Relaxed crystal structures

Na3CuF6 (P21/c), relaxed in r2SCAN:
{"group": "P2_1/c", "cell": {"a": 5.402, "b": 5.674, "c": 9.448, "beta": 124.46}, "sites": [["Na", "2a", 0, 0, 0], ["Na", "4e", 0.2251, 0.0639, 0.7454], ["Cu", "2d", 0.5, 0, 0.5], ["F", "4e", 0.1631, 0.178, 0.4469], ["F", "4e", 0.2611, 0.7233, 0.4289], ["F", "4e", 0.3925, 0.0533, 0.2741]]}

CuF3 (R-3c), relaxed in r2SCANh:
{"group": "R-3c", "cell": {"a": 4.827, "c": 12.952}, "sites": [["Cu", "6b", 0, 0, 0], ["F", "18e", 0.6295, 0, 0.25]]}

CsCuF4 (P4/nmm), relaxed in r2SCAN:
{"group": "P4/nmm", "origin": 2, "cell": {"a": 7.639, "c": 6.436}, "sites": [["Cs", "2b", 0.75, 0.25, 0.5], ["Cs", "2c", 0.25, 0.25, 0.4448], ["Cu", "4d", 0, 0, 0], ["F", "8i", 0.25, -0.0018, 0.0354], ["F", "8j", 0.9783, 0.9783, 0.2824]]}

CsCu2F7 (Pmc21), relaxed in r2SCAN:
{"group": "Pmc2_1", "cell": {"a": 10.187, "b": 5.26, "c": 5.282}, "sites": [["Cs", "2a", 0, 0.7681, 0], ["Cu", "4c", 0.3208, 0.2503, -0.0051], ["F", "2b", 0.5, 0.1774, 0.984], ["F", "4c", 0.1418, 0.2946, 0.002], ["F", "4c", 0.3423, 0.4597, 0.2846], ["F", "4c", 0.2934, 0.0391, 0.7065]]}

RbCuF4 (P4/nmm), relaxed in r2SCAN:
{"group": "P4/nmm", "origin": 2, "cell": {"a": 7.49, "c": 6.187}, "sites": [["Rb", "2b", 0.75, 0.25, 0.5], ["Rb", "2c", 0.25, 0.25, 0.4423], ["Cu", "4d", 0, 0, 0], ["F", "8i", 0.25, -0.0039, 0.0562], ["F", "8j", 0.9675, 0.9675, 0.2916]]}

CsCu2F7 (I4/mmm), relaxed in r2SCAN:
{"group": "I4/mmm", "cell": {"a": 7.483, "c": 20.264}, "sites": [["Cs", "4d", 0, 0.5, 0.25], ["Cs", "4e", 0, 0, 0.229], ["Cu", "16m", 0.2515, 0.2515, 0.0891], ["F", "16m", 0.2822, 0.2822, 0.1784], ["F", "16n", 0, 0.2542, 0.1063], ["F", "16n", 0, 0.2539, 0.4264], ["F", "8h", 0.2052, 0.2052, 0]]}

CsCuF4 (P4/nmm), relaxed in r2SCAN:
{"group": "P4/nmm", "origin": 2, "cell": {"a": 7.572, "c": 6.544}, "sites": [["Cs", "2b", 0.75, 0.25, 0.5], ["Cs", "2c", 0.25, 0.25, 0.4399], ["Cu", "4d", 0, 0, 0], ["F", "8i", 0.25, -0.0064, 0.0658], ["F", "8j", 0.964, 0.964, 0.2758]]}

NaAgF3 (Pnma), relaxed in r2SCAN:
{"group": "Pbnm", "cell": {"a": 5.868, "b": 5.896, "c": 8.022}, "sites": [["Na", "4c", 1.006, 0.0495, 0.25], ["Ag", "4b", 0.5, 0, 0], ["F", "4c", 0.1186, 0.4298, 0.25], ["F", "8d", 0.6491, 0.3065, 0.0627]]}
